Relaxed crystal structures

Mn3Pt7Au2 (C2221), relaxed in r2SCAN:
{"group": "C222_1", "cell": {"a": 5.586, "b": 9.653, "c": 13.691}, "sites": [["Mn", "4b", 0, -0.0025, 0.25], ["Mn", "8c", 0.0011, 0.3324, 0.0878], ["Pt", "4b", 0, 0.4997, 0.25], ["Pt", "8c", 0.2515, 0.2492, 0.2465], ["Pt", "8c", 0.0081, 0.8331, 0.0833], ["Pt", "8c", 0.7535, 0.5825, 0.0816], ["Au", "8c", 0.254, 0.5842, 0.083]]}
